Relaxed structures: Im-3m Fe(110) on P63/mmc Hf(0001)

9 cells of Fe(110) on 6 of Hf(0001), with [3-3-1] along [11-20]; the film is strained by +3.7% and −2.2% in the plane and −0.9% along its normal. The learned potential PET-MAD placed the film on the substrate, for up to three pairs of terminations. DFT then relaxed up to 6 Å on each side of the interface, with the rest of the substrate held and the rest of the film rigid, and the same atoms of each slab alone.

The interface (Fe54Hf30), relaxed in r2SCAN+rVV10:
84
Lattice="-6.3655 0 0 1.5914 -8.269 0 0 0 35.84" pbc="T T F"
Hf -3.186 -7.35 6.719
Hf -0.004 -7.35 6.719
Hf -4.778 -4.594 6.719
Hf -1.595 -4.594 6.719
Hf -3.186 -1.838 6.719
Hf -0.004 -1.838 6.719
Hf -4.775 -6.433 9.14
Hf -1.592 -6.433 9.14
Hf -3.183 -3.676 9.14
Hf -0.001 -3.676 9.14
Hf -4.775 -0.92 9.14
Hf -1.592 -0.92 9.14
Hf -3.183 -7.35 11.703
Hf 0 -7.35 11.703
Hf -4.774 -4.594 11.703
Hf -1.591 -4.594 11.703
Hf -3.183 -1.837 11.703
Hf 0 -1.837 11.703
Hf -4.778 -6.422 14.215
Hf -1.602 -6.415 14.229
Hf -3.184 -3.656 14.232
Hf -0.007 -3.682 14.239
Hf -4.769 -0.922 14.217
Hf -1.592 -0.904 14.232
Hf -3.22 -7.387 16.716
Hf -0.001 -7.289 16.719
Hf -4.784 -4.616 16.735
Hf -1.603 -4.615 16.732
Hf -3.187 -1.808 16.729
Hf -0.008 -1.825 16.728
Fe -1.613 -7.332 18.985
Fe -3.985 -6.358 19.023
Fe 0.08 -5.469 18.991
Fe -4.9 -0.927 18.996
Fe -0.83 -0.042 19.023
Fe -4.439 -3.546 19.075
Fe -0.398 -2.85 19.081
Fe -2.248 -4.587 19.169
Fe -2.586 -1.814 19.181
Fe -3.648 -7.787 21.052
Fe 0.412 -6.88 21.051
Fe -1.885 -5.969 21.085
Fe -4.201 -5.046 21.071
Fe -0.117 -4.129 21.089
Fe -2.416 -3.201 21.13
Fe -4.714 -2.268 21.09
Fe -0.63 -1.351 21.075
Fe -2.942 -0.427 21.088
Fe 0.681 -8.246 23.092
Fe -1.619 -7.333 23.098
Fe -3.919 -6.42 23.09
Fe 0.15 -5.502 23.1
Fe -2.151 -4.587 23.108
Fe -4.452 -3.659 23.103
Fe -0.379 -2.739 23.104
Fe -2.679 -1.812 23.109
Fe -4.981 -0.896 23.101
Fe -3.653 -7.793 25.12
Fe 0.414 -6.874 25.12
Fe -1.885 -5.955 25.12
Fe -4.184 -5.037 25.12
Fe -0.117 -4.118 25.12
Fe -2.415 -3.199 25.12
Fe -4.714 -2.28 25.12
Fe -0.647 -1.362 25.12
Fe -2.946 -0.443 25.12
Fe 0.679 -8.252 27.122
Fe -1.62 -7.334 27.122
Fe -3.918 -6.415 27.122
Fe 0.149 -5.496 27.122
Fe -2.15 -4.577 27.122
Fe -4.449 -3.659 27.122
Fe -0.382 -2.74 27.122
Fe -2.68 -1.821 27.122
Fe -4.979 -0.902 27.122
Fe -3.653 -7.793 29.123
Fe 0.414 -6.874 29.123
Fe -1.885 -5.955 29.123
Fe -4.184 -5.037 29.123
Fe -0.117 -4.118 29.123
Fe -2.415 -3.199 29.123
Fe -4.714 -2.28 29.123
Fe -0.647 -1.362 29.123
Fe -2.946 -0.443 29.123

The strained slab of Im-3m Fe(110) alone (Fe54), relaxed in r2SCAN+rVV10:
54
Lattice="-6.3655 0 0 1.5914 -8.269 0 0 0 23.04" pbc="T T F"
Fe 0.68 -8.252 6.508
Fe -1.618 -7.334 6.508
Fe -3.917 -6.415 6.508
Fe 0.15 -5.496 6.508
Fe -2.149 -4.577 6.508
Fe -4.447 -3.659 6.508
Fe -0.38 -2.74 6.508
Fe -2.679 -1.821 6.508
Fe -4.978 -0.902 6.508
Fe -3.651 -7.793 8.493
Fe 0.415 -6.875 8.493
Fe -1.883 -5.956 8.493
Fe -4.182 -5.037 8.493
Fe -0.115 -4.118 8.493
Fe -2.414 -3.199 8.493
Fe -4.712 -2.281 8.493
Fe -0.646 -1.362 8.493
Fe -2.944 -0.443 8.493
Fe 0.68 -8.252 10.51
Fe -1.618 -7.334 10.51
Fe -3.917 -6.415 10.51
Fe 0.15 -5.496 10.51
Fe -2.149 -4.577 10.51
Fe -4.447 -3.659 10.51
Fe -0.38 -2.74 10.51
Fe -2.679 -1.821 10.51
Fe -4.978 -0.902 10.51
Fe -3.651 -7.793 12.521
Fe 0.415 -6.874 12.521
Fe -1.883 -5.956 12.521
Fe -4.182 -5.037 12.521
Fe -0.115 -4.118 12.521
Fe -2.414 -3.199 12.521
Fe -4.712 -2.28 12.521
Fe -0.645 -1.362 12.521
Fe -2.944 -0.443 12.521
Fe 0.681 -8.252 14.522
Fe -1.618 -7.334 14.522
Fe -3.917 -6.415 14.522
Fe 0.15 -5.496 14.522
Fe -2.148 -4.577 14.522
Fe -4.447 -3.659 14.522
Fe -0.38 -2.74 14.522
Fe -2.679 -1.821 14.522
Fe -4.978 -0.902 14.522
Fe -3.651 -7.793 16.524
Fe 0.415 -6.874 16.524
Fe -1.883 -5.956 16.524
Fe -4.182 -5.037 16.524
Fe -0.115 -4.118 16.524
Fe -2.414 -3.199 16.524
Fe -4.712 -2.28 16.524
Fe -0.645 -1.362 16.524
Fe -2.944 -0.443 16.524
